Relaxed point defects in Sn2I2Se (R-3m)

Each is one defect in a periodic cell, named by the atoms that it adds and removes. Nearby atoms may have rearranged, and its site needn't be the most stable one. Unless it was free, the lattice is the bulk crystal's, which may come from another functional.

One interstitial H atom (HI20Se10Sn20, charge +1), loosely relaxed in r2SCAN+rVV10:
51
Lattice="10.8969 -3.7748 0 -4.3587 2.5165 -10.5296 0 15.0991 0" pbc="T T T"
Se 0.032 2.575 -10.504
Se 4.332 2.582 -10.492
H 2.189 14.913 -9.775
Sn 6.51 1.269 -8.859
Sn -0.051 5.122 -8.896
Sn 4.404 5.126 -8.888
Sn -2.164 8.819 -8.869
Sn 2.181 8.834 -8.878
Sn 6.543 8.843 -8.887
Sn -0.037 12.549 -8.876
Sn 4.407 12.542 -8.859
Sn -2.152 16.386 -8.874
Sn 2.178 1.649 -8.634
I 4.337 0.058 -6.952
I 0.021 15.142 -6.957
I -2.196 3.805 -6.947
I 6.553 3.812 -6.943
I -0.032 7.619 -6.928
I 4.357 7.624 -6.929
I 2.169 11.344 -6.948
I 6.555 11.345 -6.932
I -2.213 11.353 -6.944
I 2.171 3.92 -6.791
I 6.546 6.26 -3.72
I 6.555 -1.23 -3.623
I 0.015 2.535 -3.607
I 4.365 2.536 -3.62
I 8.76 2.536 -3.624
I 2.17 6.303 -3.617
I 0.007 10.105 -3.626
I 4.358 10.109 -3.621
I 8.734 10.122 -3.615
I 2.191 13.871 -3.642
Sn 6.551 8.575 -1.844
Sn 8.759 -2.484 -1.713
Sn 2.188 1.269 -1.663
Sn 6.545 1.276 -1.666
Sn 4.336 4.998 -1.689
Sn 8.756 5.013 -1.688
Sn -0.019 5.07 -1.684
Sn 2.196 8.851 -1.704
Sn 0.007 12.608 -1.688
Sn 4.321 12.625 -1.74
Se 6.53 11.139 -0.168
Se 0.007 0.026 -0.014
Se 2.205 3.798 -0.015
Se 6.542 3.799 -0.02
Se 10.873 3.808 -0.022
Se 4.376 7.578 -0.048
Se 8.699 7.581 -0.042
Se 2.184 11.344 -0.029

One interstitial H atom (HI20Se10Sn20, charge -1), loosely relaxed in r2SCAN+rVV10:
51
Lattice="10.8969 -3.7748 0 -4.3587 2.5165 -10.5296 0 15.0991 0" pbc="T T T"
Se 4.388 2.47 -10.514
Se 0.014 2.551 -10.526
Se 4.358 9.872 -10.508
Se 1.975 13.992 -10.504
Se -4.123 2.667 -10.445
Sn 4.35 12.605 -9.2
Sn 0.018 5.045 -8.851
Sn 4.366 4.993 -8.879
Sn -2.146 8.847 -8.88
Sn 6.528 8.798 -8.856
Sn -0.06 12.623 -8.878
Sn 2.178 1.292 -8.845
Sn 6.571 1.315 -8.839
Sn 2.168 8.799 -8.843
Sn -2.147 16.387 -8.829
I 4.383 -0.039 -7.017
I 2.181 11.386 -7.025
I 6.443 11.391 -7.047
I -2.157 3.788 -6.894
I 2.189 3.837 -6.889
I 6.569 3.877 -6.909
I -0.033 7.561 -6.908
I 4.331 7.554 -6.914
I -2.146 11.298 -6.935
I 0.048 15.125 -6.91
I 8.622 10.015 -3.902
I 6.515 -1.292 -3.568
I 8.757 2.442 -3.627
I 0.02 2.491 -3.561
I 4.473 2.567 -3.623
I 2.2 6.327 -3.577
I 6.575 6.354 -3.576
I 0.013 10.122 -3.562
I 4.375 10.086 -3.568
I 2.084 13.913 -3.609
Sn 6.584 1.188 -1.675
Sn 2.232 1.328 -1.7
Sn -0.005 4.961 -1.669
Sn 8.739 4.956 -1.681
Sn 4.399 5.075 -1.677
Sn 2.163 8.862 -1.656
Sn 6.651 8.892 -1.676
Sn 4.252 12.659 -1.69
Sn 8.696 12.128 -1.618
Sn -0.242 12.736 -1.643
H 8.789 10.196 -0.927
Se 2.232 3.82 -0.014
Se 6.551 3.765 -0.004
Se 0.005 7.543 -0.005
Se 4.402 7.609 -0.024
Se 2.074 11.391 -0.023

One interstitial H atom (HI20Se10Sn20, atomic moments summing to 0.7 μB), relaxed in r2SCAN+rVV10:
51
Lattice="10.8969 -3.7748 0 -4.3587 2.5165 -10.5296 0 15.0991 0" pbc="T T T"
Se 0.033 2.594 -10.492
Se 4.337 2.576 -10.506
H 2.157 15.192 -9.738
Sn 6.518 1.27 -8.876
Sn -2.183 8.832 -8.89
Sn 2.181 8.835 -8.898
Sn 6.544 8.834 -8.886
Sn 0.024 12.577 -8.919
Sn 4.358 12.56 -8.931
Sn -2.16 16.383 -8.865
Sn -0.004 5.11 -8.831
Sn 4.345 5.099 -8.844
Sn 2.178 1.608 -8.706
I 4.306 0.032 -6.998
I 6.52 3.769 -6.964
I 2.168 11.346 -6.963
I -2.189 11.355 -6.965
I 0.059 15.161 -6.979
I -2.196 3.807 -6.933
I 4.386 7.645 -6.932
I -0.051 7.657 -6.931
I 6.559 11.339 -6.949
I 2.168 4.185 -6.704
I 6.535 6.109 -3.749
I 6.555 -1.239 -3.616
I 0.014 2.486 -3.598
I 4.336 2.497 -3.628
I 8.754 2.491 -3.633
I 2.178 6.374 -3.574
I 0.006 10.089 -3.629
I 4.343 10.122 -3.613
I 8.766 10.099 -3.642
I 2.234 13.84 -3.604
Sn 6.553 8.688 -1.791
Sn 8.726 -2.536 -1.694
Sn 6.535 1.266 -1.662
Sn -0.021 5.048 -1.655
Sn 4.372 5.014 -1.709
Sn 8.71 5.016 -1.72
Sn 2.171 8.832 -1.671
Sn 0.026 12.589 -1.689
Sn 4.375 12.583 -1.678
Sn 2.195 1.28 -1.645
Se 6.564 10.986 -0.231
Se 8.71 7.54 -0.051
Se 2.191 3.792 -0.013
Se 6.535 3.798 -0.019
Se 10.867 3.794 -0.022
Se 4.369 7.552 -0.036
Se 2.198 11.373 -0.017
Se 0 15.1 -0.024
